Relaxed structures from a DFT study of an adlayer of CH3 on Al-terminated Al3Ta(110)

They can include metastable forms and reference structures, such as a clean host or a free molecule. Learned potentials proposed many of the starting structures, and made any amorphous part.

A slab (Al66C18H54Ta18), relaxed in rev-vdW-DF2 with the first 48 atoms held:
156
Lattice="10.8783 0 0 -2.7196 12.8247 0 0 0 25" pbc="T T F"
Al 1.36 2.138 6
Al 4.079 2.138 6
Al 6.799 2.138 6
Al 9.518 2.138 6
Al -1.36 6.412 6
Al 1.36 6.412 6
Al 4.079 6.412 6
Al 6.799 6.412 6
Al -1.36 10.687 6
Al 1.36 10.687 6
Al 4.079 10.687 6
Al 6.799 10.687 6
Al 0 0 7.36
Ta 2.72 0 7.36
Al 5.439 0 7.36
Ta 8.159 0 7.36
Ta 0 4.275 7.36
Al 2.72 4.275 7.36
Ta 5.439 4.275 7.36
Al 8.159 4.275 7.36
Al 0 8.55 7.36
Ta 2.72 8.55 7.36
Al 5.439 8.55 7.36
Ta 8.159 8.55 7.36
Al 1.36 2.138 8.72
Al 4.079 2.138 8.72
Al 6.799 2.138 8.72
Al 9.518 2.138 8.72
Al -1.36 6.412 8.72
Al 1.36 6.412 8.72
Al 4.079 6.412 8.72
Al 6.799 6.412 8.72
Al -1.36 10.687 8.72
Al 1.36 10.687 8.72
Al 4.079 10.687 8.72
Al 6.799 10.687 8.72
Ta 0 0 10.079
Al 2.72 0 10.079
Ta 5.439 0 10.079
Al 8.159 0 10.079
Al 0 4.275 10.079
Ta 2.72 4.275 10.079
Al 5.439 4.275 10.079
Ta 8.159 4.275 10.079
Ta 0 8.55 10.079
Al 2.72 8.55 10.079
Ta 5.439 8.55 10.079
Al 8.159 8.55 10.079
Al 6.822 2.145 11.42
Al 1.379 2.155 11.437
Al -1.337 6.425 11.416
Al 4.091 6.42 11.428
Al 1.383 10.694 11.431
Al 6.822 10.704 11.428
Al 4.063 2.16 11.531
Al 9.508 2.158 11.499
Al 1.353 6.426 11.517
Al -1.37 10.689 11.503
Al 4.073 10.699 11.498
Al 6.777 6.433 11.551
Ta 0.035 12.818 12.735
Ta 5.487 12.816 12.748
Al -0.022 0.212 12.841
Al 5.42 0.168 12.823
Ta 0.05 4.271 12.754
Ta 5.484 4.252 12.763
Al 2.709 4.437 12.843
Al 8.151 4.442 12.829
Ta 2.778 8.537 12.762
Ta 8.2 8.541 12.783
Al -0.008 8.699 12.84
Al 5.431 8.747 12.845
H -0.957 11.468 13.82
H 10.028 2.891 13.921
H 4.555 11.434 13.882
H 2.007 7.094 13.978
Al 6.87 2.047 14.088
Al 1.528 2.073 14.148
Al -1.282 6.343 14.077
Al 4.335 6.372 14.099
Al 1.481 10.592 14.112
Al 6.95 10.651 14.127
H 4.975 3.739 14.691
H 7.622 7.997 14.734
C -1.167 11.659 14.93
Al 3.934 1.174 15.005
C 9.66 3.091 14.984
Al 6.698 5.418 15.038
C 1.618 7.301 15.031
C 4.227 11.635 14.958
Al 9.184 1.113 15.146
H 8.759 3.712 15.051
H 3.206 3.762 15.086
H 0.756 7.972 15.076
Al -1.565 9.68 15.139
H -2.061 12.272 15.098
H 3.326 12.255 15.051
C 4.12 3.164 15.202
Al 0.964 5.375 15.179
H 5.878 8.008 15.165
Al 3.78 9.657 15.16
C 6.793 7.406 15.256
H -0.361 12.032 15.558
H -0.49 3.431 15.718
H 4.975 11.988 15.665
H 2.353 7.572 15.788
C 6.853 1.899 16.108
C 4.17 6.158 16.088
C -1.231 6.292 16.107
C 1.466 10.424 16.138
C 1.423 1.88 16.167
H 4.42 3.375 16.245
C 6.939 10.54 16.151
H 3.254 5.622 16.35
H 7.095 7.559 16.308
H 1.423 0.825 16.459
H 6.802 0.866 16.464
H 5.974 2.4 16.516
H 9.559 5.287 16.53
H 8.778 6.843 16.47
H 1.461 9.379 16.466
H 6.973 9.503 16.496
H 0.547 2.321 16.646
H 7.692 2.386 16.615
H 4.965 5.564 16.557
H -0.388 6.794 16.597
H 4.159 7.111 16.618
H 0.581 10.872 16.593
H 2.301 10.926 16.641
H 6.045 10.963 16.613
H 7.773 11.073 16.621
H 2.282 2.346 16.662
C 4.136 0.555 16.916
C 7.026 4.808 16.941
C 9.472 0.642 17.072
H 7.963 4.272 17.139
C 1.239 4.839 17.097
C -1.308 9.223 17.072
C 4.131 9.249 17.096
H 5.052 0.005 17.165
H 10.419 0.144 17.31
H 2.138 4.256 17.33
H -0.377 8.702 17.327
H 5.08 8.75 17.33
H 0.574 12.796 17.311
H 6.224 4.193 17.372
H 8.663 0.048 17.523
H 4.163 1.488 17.506
H 0.386 4.3 17.536
H 7.064 5.737 17.535
H 8.742 8.648 17.51
H 9.481 1.613 17.598
H 1.322 5.795 17.644
H 3.322 8.685 17.585
H -1.286 10.194 17.598
H 4.161 10.238 17.59

A slab (Al66C19H57Ta18), relaxed in rev-vdW-DF2 with the first 48 atoms held:
160
Lattice="10.8783 0 0 -2.7196 12.8247 0 0 0 25" pbc="T T F"
Al 1.36 2.138 6
Al 4.079 2.138 6
Al 6.799 2.138 6
Al 9.518 2.138 6
Al -1.36 6.412 6
Al 1.36 6.412 6
Al 4.079 6.412 6
Al 6.799 6.412 6
Al -1.36 10.687 6
Al 1.36 10.687 6
Al 4.079 10.687 6
Al 6.799 10.687 6
Al 0 0 7.36
Ta 2.72 0 7.36
Al 5.439 0 7.36
Ta 8.159 0 7.36
Ta 0 4.275 7.36
Al 2.72 4.275 7.36
Ta 5.439 4.275 7.36
Al 8.159 4.275 7.36
Al 0 8.55 7.36
Ta 2.72 8.55 7.36
Al 5.439 8.55 7.36
Ta 8.159 8.55 7.36
Al 1.36 2.138 8.72
Al 4.079 2.138 8.72
Al 6.799 2.138 8.72
Al 9.518 2.138 8.72
Al -1.36 6.412 8.72
Al 1.36 6.412 8.72
Al 4.079 6.412 8.72
Al 6.799 6.412 8.72
Al -1.36 10.687 8.72
Al 1.36 10.687 8.72
Al 4.079 10.687 8.72
Al 6.799 10.687 8.72
Ta 0 0 10.079
Al 2.72 0 10.079
Ta 5.439 0 10.079
Al 8.159 0 10.079
Al 0 4.275 10.079
Ta 2.72 4.275 10.079
Al 5.439 4.275 10.079
Ta 8.159 4.275 10.079
Ta 0 8.55 10.079
Al 2.72 8.55 10.079
Ta 5.439 8.55 10.079
Al 8.159 8.55 10.079
Al 6.821 2.114 11.446
Al 6.782 6.423 11.422
Al -1.299 6.473 11.42
Al 6.775 10.641 11.357
Al -1.347 10.69 11.416
Al 1.374 10.698 11.424
Al 1.349 2.13 11.455
Al 4.109 2.114 11.469
Al 4.052 6.436 11.487
Al 4.076 10.686 11.476
Al 1.37 6.456 11.626
Al 9.505 2.143 11.695
Ta 5.525 4.234 12.706
Ta 5.392 12.721 12.74
Ta 2.708 0.026 12.834
Al 2.733 4.179 12.842
Al 8.228 4.6 12.754
Al 5.445 8.475 12.785
Ta 8.14 8.528 12.801
Ta 2.761 8.646 12.802
Al 8.13 12.594 12.791
Ta 0.02 4.312 12.876
Al -0.009 8.776 12.877
Al 2.662 12.727 12.861
H 3.847 5.908 13.976
Al 6.794 10.688 13.96
Al 0.864 1.864 14.08
Al 7.468 2.545 14.059
Al 4.074 2.28 14.208
H 5.712 3.236 14.231
Al -1.161 6.628 14.169
Al 6.744 6.264 14.269
H 1.445 7.119 14.324
Al 1.387 10.673 14.287
Al -1.308 10.771 14.28
Al 4.176 10.492 14.364
C 4.809 5.67 14.467
C 6.606 0.226 14.587
H 9.65 3.743 14.8
H 6.109 1.16 14.932
H 7.651 0.239 14.983
C 2.203 7.535 15.002
H 7.987 8.396 14.998
C 2.433 0.629 15.146
Al 1.453 4.727 15.128
Al 4.226 7.579 15.066
C 7.198 9.176 15.228
H 3.377 12.357 15.292
H 9.489 1.453 15.386
H 4.648 5.114 15.404
H 10.511 0.022 15.496
C 10.521 1.119 15.529
C -0.418 4.108 15.459
H 6.303 8.622 15.521
H 3.37 0.354 15.641
H 2.208 1.611 15.642
H 2.506 6.654 15.617
H -1.048 12.808 15.579
H 1.745 8.211 15.726
H -0.298 8.282 15.906
C -0.708 7.271 16.031
C 7.659 2.664 16.085
H -0.204 3.273 16.134
H -0.828 4.926 16.064
H 7.593 9.646 16.131
C 4.401 2.434 16.201
C 7.234 5.944 16.201
C 1.581 10.602 16.31
C -1.522 10.842 16.322
C 4.842 10.865 16.288
H 5.683 11.583 16.275
H 8.574 3.176 16.392
H 6.798 3.252 16.426
H 4.923 3.375 16.422
H 8.157 5.386 16.39
H 7.629 1.666 16.547
H -0.043 1.401 16.551
H 5.023 1.619 16.611
H 6.409 5.351 16.621
H 0.013 6.697 16.631
H 9.257 7.368 16.634
H 2.507 10.096 16.605
H -1.464 9.829 16.744
H 8.409 11.292 16.657
H 3.488 2.438 16.809
H 7.284 6.874 16.784
H 0.76 10.026 16.756
H 5.2 9.97 16.803
H -0.721 11.42 16.793
H 1.578 11.59 16.803
H 4.072 11.309 16.936
C 2.165 4.741 16.977
C 4.472 7.716 17.039
H 3.246 4.859 17.108
H 4.301 6.699 17.433
H 5.453 8.03 17.417
H 1.868 3.799 17.466
H 1.664 5.551 17.535
H 3.711 8.37 17.493
H 9.618 4.501 18.535
H 8.275 0.206 18.589
H -0.569 2.854 18.561
H 6.513 0.45 18.665
Al 7.721 2.744 18.91
H 5.233 3.536 18.859
H 6.317 4.951 18.941
C 9.541 3.507 19.007
C 7.478 0.792 19.075
C 6.178 3.913 19.281
H 7.48 0.502 20.14
H 9.826 3.645 20.066
H 6.03 3.958 20.376
